Relaxed structures: CaTl on amorphous Al2O3

The learned potential PET-MAD made the oxide and the electrode by melting and quenching. DFT then relaxed the atoms toward forces of 0.1 eV/Å.

A periodic stack of oxide and electrode (Al58Ca17O87Tl17), relaxed in r2SCAN:
179
Lattice="10.5 0 0 0 10.5 0 0 0 26.4316" pbc="T T T"
O 1.51 1.848 0.018
Al 2.927 5.76 0.218
O 6.336 3.181 0.374
O 9.135 4.116 0.382
Al 5.851 1.499 0.517
Al 0.487 0.365 0.593
O 3.586 3.999 0.62
O 6.365 5.658 0.602
O 4.099 1.175 0.699
Al 3.66 9.926 0.801
O 1.18 5.785 0.917
O 1.826 9.681 0.875
Al 2.935 2.458 1.102
Al 5.739 7.319 1.146
Al 1.185 7.716 1.067
Al 7.499 4.409 1.219
O 9.839 7.943 1.237
Al 10.259 4.976 1.501
O 4.071 6.54 1.523
O 5.035 9.126 1.592
O 6.399 0.992 2.097
O 10.317 1.006 2.102
O 8.837 5.819 2.249
O 6.708 7.476 2.653
O 1.899 7.612 2.737
Al 8.58 7.704 2.688
O 8.216 9.516 2.676
Al 6.4 9.753 2.669
O 2.418 2.186 2.779
O 0.365 3.969 2.785
O 7.586 3.743 2.87
Al 0.657 2.263 3.095
Al 3.331 6.437 3.146
Al 6.597 2.307 3.321
Al 9.285 0.294 3.478
O 2.792 4.871 3.721
O 5.057 2.875 3.845
Al 8.323 5.192 3.9
O 7.823 1.245 4.17
Al 3.337 2.988 4.219
Al 1.116 8.254 4.181
O 5.889 9.333 4.289
Al 1.039 4.819 4.382
O 8.639 7.107 4.39
Al 6.161 7.383 4.436
O 10.274 9.44 4.358
O 10.339 1.576 4.494
O 4.313 7.113 4.54
O 6.678 5.559 4.701
O 9.74 4.69 4.926
O 1.114 6.63 5.018
O 2.338 9.116 5.105
O 1.668 3.284 5.164
O 3.558 1.56 5.578
Al 7.825 1.496 5.918
Al 3.431 7.928 5.879
Al 0.654 2.07 6
Al 5.941 9.649 6.032
O 6.816 8.051 6.141
Al 2.863 0.039 6.221
O 7.909 3.235 6.192
Al 6.725 4.575 6.185
Al 8.4 7.247 6.181
Al 10.22 9.805 6.152
O 6.198 0.901 6.349
O 1.11 0.405 6.537
O 4.284 9.329 6.596
O 8.908 0.334 6.663
Al 9.422 4.351 6.682
O 9.96 8.089 6.706
O 5.31 3.78 6.831
Al 0.839 6.861 6.823
Al 4.811 2.022 6.851
O 8.063 5.634 6.929
O 10.289 2.852 7.314
O 2.467 7.38 7.256
O 0.21 5.393 7.435
Ca 9.421 1.139 8.877
Ca 1.114 4.08 9.014
Ca 4.976 4.352 8.956
Tl 3.407 1.523 9.201
Ca 3.136 8.451 9.201
Tl 6.279 10.278 9.52
Tl 0.007 8.401 10.578
Tl 6.873 2.618 10.938
Ca 8.106 6.1 11.014
Ca 1.471 0.691 11.541
Tl 9.847 3.278 11.551
Tl 4.793 0.494 12.228
Ca 3.843 3.517 12.283
Ca 8.276 10.184 12.427
Ca 0.88 6.127 12.743
Ca 7.585 3.853 13.94
Tl 0.578 9.063 13.973
Tl 8.498 7.08 14.108
Ca 5.316 8.333 14.08
Tl 10.167 1.675 14.197
Tl 1.773 3.937 14.874
Tl 4.554 5.441 14.927
Ca 2.682 0.74 15.129
Tl 6.494 0.738 15.509
Tl 10.14 5.646 16.477
Ca 9.052 9.416 16.615
Tl 8.872 2.632 16.711
Tl 4.738 3.093 16.651
Ca 2.424 7.443 16.722
Ca 6.951 5.768 17.107
Tl 5.735 8.684 17.337
Ca 1.553 3.212 18.009
Tl 3.827 0.444 18.066
Al 0.295 0.273 18.817
O 2.934 7.595 18.828
Ca 7.341 0.953 19.084
O 9.126 9.936 19.129
O 7.258 5.701 19.306
Al 4.528 7.143 19.47
O 0.465 1.9 19.571
O 0.876 9.285 19.691
O 1.937 4.673 19.757
O 6.391 2.835 20.136
O 4.637 5.347 20.128
Al 6.266 4.585 20.269
O 9.757 6.814 20.28
Al 2.411 8.578 20.268
Al 0.737 5.784 20.415
Al 9.762 8.735 20.42
Al 8.007 6.556 20.651
O 4.291 8.312 20.841
Al 3.321 4.328 20.94
Al 0.676 2.649 21.128
O 1.758 7.081 21.103
O 7.931 8.257 21.224
O 7.322 0.577 21.434
O 2.421 2.766 21.435
O 0.152 4.407 21.62
Al 6.023 2.002 21.683
O 7.187 5.333 21.748
O 2.475 9.835 21.681
O 4.744 3.37 22.119
O 10.293 9.1 22.149
O 4.682 0.786 22.219
O 10.308 1.419 22.168
Al 4.198 9.4 22.253
Al 7.303 9.501 22.32
O 3.166 5.249 22.53
Al 8.601 1.382 22.694
Al 3.436 1.984 22.674
O 7.387 2.686 22.717
Al 2.423 6.797 22.671
Al 1.069 10.383 22.665
Al 7.315 4.376 23.227
Al 0.069 4.941 23.301
O 5.839 9.157 23.303
O 3.38 8.057 23.395
O 0.79 6.546 23.459
O 2.015 1.152 23.554
O 8.277 10.332 23.608
Al 4.27 4.455 23.694
Al 10.408 8.136 23.662
O 8.911 4.71 23.951
O 1.141 9.299 24.249
O 3.446 2.969 24.269
O 5.968 4.443 24.35
O 0.663 3.75 24.538
O 8.989 2.006 24.705
Al 1.844 2.418 24.764
O 9.169 7.769 24.755
Al 2.665 8.635 24.881
Al 5.854 9.338 25.105
Al 8.296 0.53 25.222
Al 9.485 3.564 25.195
O 3.973 5.519 25.207
O 4.105 9.462 25.545
O 6.561 0.451 25.679
Al 5.276 4.54 26.098
O 2.282 7.45 26.095
O 6.87 8.309 26.265
Al 8.77 8.435 26.263
O 9.436 10.191 26.264

A periodic stack of oxide and electrode (Al58Ca17O87Tl17), relaxed in r2SCAN:
179
Lattice="10.5 0 0 0 10.5 0 0 0 25.7904" pbc="T T T"
O 4.784 2.218 0.098
O 4.121 5.149 0.053
O 10.355 7.191 0.225
O 6.988 3.895 0.328
Al 5.969 8.481 0.301
O 6.054 10.185 0.261
Al 5.292 3.895 0.534
O 0.519 1.475 0.72
O 7.709 8.004 0.688
Al 0.728 3.235 0.95
Al 2.619 5.105 1.036
Al 5.868 1.122 1.126
O 4.559 8.086 1.23
O 0.607 9.395 1.262
Al 8.048 3.345 1.581
O 2.367 3.459 1.724
O 7.535 1.582 1.76
O 9.783 3.724 1.835
O 1.849 6.409 1.94
Al 0.49 7.66 1.946
Al 0.831 0.407 2.175
O 4.965 3.901 2.327
Al 7.871 7.57 2.382
O 4.839 1.244 2.595
O 9.403 6.749 2.711
O 2.398 0.833 2.823
Al 3.565 2.626 2.753
O 6.343 6.767 2.798
Al 4.705 7.56 2.848
O 7.727 4.438 2.941
Al 8.228 0.469 2.997
Al 6.083 5.008 3.217
O 7.685 9.186 3.185
O 9.977 0.546 3.275
Al 9.47 4.983 3.43
Al 3.848 0.094 3.512
O 3.876 6.203 3.601
O 1.12 7.979 3.691
Al 2.015 6.337 3.801
O 0.786 4.91 3.852
O 4.408 8.954 3.948
O 3.033 3.133 4.426
O 7.878 1.152 4.543
Al 1.339 3.594 4.938
O 5.925 5.143 4.933
Al 7.678 8.877 4.981
O 3.909 0.721 5.143
Al 0.439 8.745 5.144
O 8.915 4.801 5.243
Al 9.732 0.806 5.266
O 10.474 2.481 5.277
O 9.303 9.437 5.309
Al 4.292 5.799 5.537
O 2.508 6.189 5.546
O 1.051 10.354 5.632
O 7.736 7.314 5.701
Al 7.408 5.603 5.845
Al 4.762 8.967 5.791
O 6.383 9.795 5.821
Al 4.028 2.464 5.869
Al 7.033 1.012 6.098
O 4.873 7.285 6.32
O 0.276 7.488 6.312
Al 2.594 0.285 6.365
O 5.796 2.286 6.407
Al 9.728 3.704 6.548
O 0.977 4.394 6.524
O 4.172 4.237 6.639
Al 1.274 6.171 6.818
O 8.657 0.895 6.861
O 2.718 1.915 6.98
O 3.503 9.418 6.954
O 6.979 4.934 7.412
Ca 9.089 8.252 7.549
Al 5.678 3.748 7.612
Ca 2.422 3.652 8.275
Ca 4.072 7.814 8.469
Ca 9.102 1.352 8.922
Tl 5.846 0.641 9.432
Ca 8.067 4.945 9.391
Tl 1.072 6.413 9.487
Tl 0.534 9.313 10.127
Tl 4.857 3.732 10.344
Tl 7.642 8.246 10.443
Ca 3.043 0.558 11.518
Tl 3.124 7.82 11.552
Tl 7.476 2.591 11.67
Ca 2.039 4.523 11.805
Tl 9.732 6.455 11.917
Ca 5.664 6.113 12.348
Tl 6.102 10.18 12.325
Ca 9.782 0.479 12.53
Tl 1.105 8.307 13.714
Ca 4.946 2.561 13.853
Ca 9.101 4.04 13.978
Tl 1.52 2.468 14.052
Ca 8.074 8.122 14.058
Tl 4.319 8.911 14.435
Tl 7.476 0.9 14.728
Tl 2.306 5.306 14.801
Tl 10.004 10.144 15.888
Tl 2.497 0.321 16.005
Tl 7.581 5.767 16.223
Ca 4.569 6.525 16.573
Ca 0.239 7.101 16.79
Ca 1.002 3.319 17.241
Ca 7.176 2.571 17.331
Ca 7.454 8.769 17.676
Al 8.834 4.744 18.34
O 9.268 2.978 18.557
O 3.978 7.388 18.641
O 2.126 4.844 18.835
O 1.212 7.666 18.87
O 5.825 9.723 18.909
O 5.922 2.194 19.131
Al 2.534 6.511 19.166
O 1.198 2.251 19.437
Al 4.424 8.869 19.524
O 8.616 8.329 19.636
O 2.941 10.003 19.562
Al 9.285 6.704 19.684
Al 1.336 9.19 19.695
O 0.089 10.452 19.717
Al 6.408 0.646 19.769
Al 9.907 1.789 19.752
O 8.195 0.706 19.869
O 8.046 5.402 19.919
Al 2.505 1.136 20.131
O 3.538 2.575 20.072
Al 2.124 3.671 20.093
Al 5.195 3.184 20.442
Al 9.082 9.787 20.415
O 5.203 4.985 20.553
O 2.722 6.446 20.968
O 10.121 6.561 21.238
O 4.727 8.3 21.208
O 6.948 3.158 21.307
Al 6.986 4.995 21.254
O 5.697 0.417 21.372
O 1.238 8.733 21.441
O 9.955 2.353 21.516
Al 4.555 6.428 21.529
O 1.843 0.83 21.756
Al 1.26 7.009 21.804
O 1.896 3.746 21.864
Al 8.43 2.847 22.243
O 6.379 6.417 22.166
O 9.38 9.896 22.154
O 4.761 3.002 22.331
O 8.504 4.595 22.625
Al 5.08 9.546 22.601
Al 0.684 10.082 22.559
Al 5.852 1.659 22.66
Al 1.171 2.226 22.688
Al 9.5 5.997 22.804
Al 3.37 3.878 22.937
O 3.929 5.59 23.131
O 7.608 1.508 23.205
O 6.828 9.181 23.198
O 0.696 6.215 23.353
Al 6.911 7.419 23.46
Al 8.243 10.33 23.473
O 4.766 0.602 23.607
O 0.33 1.068 23.744
O 4.036 8.501 23.702
O 8.62 7.171 23.849
O 2.627 2.62 23.978
O 1.046 9.151 24.061
Al 4.175 6.591 24.619
Al 2.672 8.915 24.715
Al 3.646 1.346 24.754
O 5.864 7.149 24.843
O 9.167 9.857 24.932
Al 1.009 6.311 25.06
O 2.553 7.155 25.193
Al 0.531 0.069 25.265
Al 9.059 8.138 25.338
O 2.612 0.063 25.374
O 1.218 4.685 25.712

A periodic stack of oxide and electrode (Al58Ca17O87Tl17), relaxed in r2SCAN:
179
Lattice="10.5 0 0 0 10.5 0 0 0 26.0452" pbc="T T T"
Al 1.299 8.48 0.086
O 7.555 9.941 0.109
Al 3.349 1.488 0.277
O 4.229 3.027 0.286
O 5.28 7.775 0.54
Al 8.963 5.579 0.578
O 4.682 0.194 0.66
Al 1.753 5.868 0.698
Al 9.383 9.861 0.735
O 8.417 3.858 0.818
Al 4.02 9.041 0.832
Al 5.798 3.47 0.908
Al 6.376 0.309 1.092
O 9.458 1.061 1.133
O 6.767 2.015 1.137
O 7.735 6.614 1.054
O 0.071 5.471 1.233
O 0.731 9.71 1.245
O 2.209 7.457 1.46
Al 0.842 1.147 1.608
Al 6.191 6.667 1.724
O 5.377 5.011 1.842
Al 8.553 2.403 1.897
O 2.656 1.589 2.107
O 9.137 8.759 2.096
O 2.235 4.898 2.288
O 10.451 2.82 2.519
O 3.734 9.194 2.602
Al 0.508 4.522 2.706
O 6.501 9.943 2.683
Al 3.886 5.047 2.906
Al 2.744 7.806 3.112
Al 7.772 8.753 3.209
Al 10.498 9.29 3.227
O 0.512 0.47 3.329
O 6.649 7.35 3.351
O 7.816 2.286 3.476
O 4.044 6.667 3.583
Al 3.266 2.148 3.678
Al 4.947 9.932 3.681
O 4.812 1.195 3.926
O 4.145 3.735 4.041
O 1.242 8.195 4.017
Al 0.234 1.982 4.121
O 10.162 4.945 4.116
O 9.023 9.309 4.401
Al 6.504 1.78 4.487
O 1.76 2.823 4.534
Al 5.576 7.177 4.818
O 4.977 8.827 5.022
O 6.99 0.388 5.421
O 9.768 1.475 5.49
Al 8.679 0.045 5.616
O 1.901 5.933 5.613
Al 9.698 5.21 5.748
Al 1.1 7.473 5.723
O 6.15 2.922 5.796
Al 4.763 4.04 5.78
Al 1.877 4.208 5.798
O 5.406 5.683 5.782
O 9.916 6.961 6.108
O 7.047 7.519 6.221
O 8.103 4.862 6.37
O 0.267 3.912 6.572
O 3.305 3.678 6.678
Al 10.163 2.304 7.034
Al 8.657 7.868 7.024
O 1.455 8.65 7.002
Ca 5.904 9.574 6.965
Al 2.003 10.401 6.973
Al 7.371 3.375 7.054
O 8.752 9.64 7.112
Al 6.675 5.921 7.158
O 8.553 2.269 7.719
O 0.809 1.206 7.804
O 6.279 4.333 8.028
Ca 2.683 2.642 8.648
Ca 9.367 0.219 9.062
Ca 1.658 7.575 9.108
Tl 5.073 7.24 9.335
Tl 3.855 10.26 9.372
Tl 8.46 7.069 9.632
Ca 6.461 4.33 10.229
Tl 10.469 4.729 10.488
Tl 3.163 5.085 10.791
Tl 6.67 9.888 10.841
Tl 4.363 2.059 11.438
Tl 1.435 10.348 11.645
Tl 9.287 1.748 11.883
Tl 6.607 6.839 12.142
Ca 3.803 8.35 12.268
Ca 9.338 8.591 12.414
Ca 1.514 2.836 13.178
Tl 1.299 6.221 13.385
Ca 8.736 4.548 13.587
Ca 4.844 4.715 13.784
Ca 6.811 0.937 13.876
Tl 3.713 0.76 14.211
Tl 5.58 8.629 14.977
Ca 1.435 9.213 14.972
Tl 9.723 1.447 15.23
Tl 8.668 8.898 15.605
Tl 3.547 6.677 16.195
Tl 7.139 3.114 16.317
Ca 0.493 5.928 16.444
Ca 3.96 3.071 16.911
Ca 6.689 6.07 17.166
Ca 6.611 0.178 17.902
O 8.903 6.046 18.03
Al 8.982 7.843 18.128
Ca 0.236 0.572 18.199
Al 9.5 4.367 18.546
O 0.702 5.022 18.498
O 10.008 2.611 18.816
O 10.397 8.719 18.775
O 3.546 3.675 19.062
O 8.269 0.561 19.627
O 2.106 0.982 19.562
O 6.081 5.958 19.635
O 7.865 8.17 19.556
Al 4.573 4.898 19.858
Al 1.61 5.335 19.926
Al 8.796 2.224 19.996
O 8.297 3.975 19.961
Al 2.526 2.595 20.06
Al 3.4 10.327 20.173
Al 0.667 8.411 20.284
O 2.389 8.753 20.332
O 3.251 5.977 20.41
Al 8.422 9.573 20.559
Al 7.054 4.883 20.739
Al 6.629 7.495 20.718
O 0.743 6.685 20.812
O 1.493 3.846 20.902
O 5.577 3.979 21.138
Al 3.285 7.557 21.331
O 5.012 7.858 21.347
O 10.042 9.348 21.347
O 3.369 2.402 21.578
O 7.036 9.214 21.605
O 9.088 2.055 21.752
O 7.435 6.241 21.836
O 3.798 10.184 22.012
Al 5.389 9.443 22.197
Al 4.949 2.702 22.29
Al 0.413 6.15 22.473
Al 2.381 3.655 22.57
O 9.657 4.924 22.569
O 6.252 1.592 22.672
Al 9.886 3.221 22.868
Al 7.931 1.38 22.985
O 1.887 5.354 23.035
O 2.72 7.847 23.019
O 9.872 7.46 23.114
Al 10.201 9.299 23.196
O 1.016 2.677 23.353
Al 8.427 6.382 23.369
O 3.994 3.66 23.485
O 8.602 10.289 23.459
O 1.187 10.175 23.595
Al 3.191 9.677 23.755
O 5.072 9.093 23.934
O 8.595 2.67 24.073
Al 2.694 6.448 24.237
O 7.297 7.616 24.248
Al 1.569 1.264 24.305
O 4.562 6.23 24.325
O 3.288 0.93 24.476
Al 5.559 7.587 24.744
Al 8.061 9.126 24.712
O 8.664 5.379 24.851
Al 4.364 4.436 25.005
Al 7.88 3.828 25.155
O 9.798 8.996 25.245
O 6.178 4.145 25.322
O 1.245 6.948 25.267
O 2.877 9.048 25.527
O 2.843 5.134 25.599
O 1.463 1.59 26.022
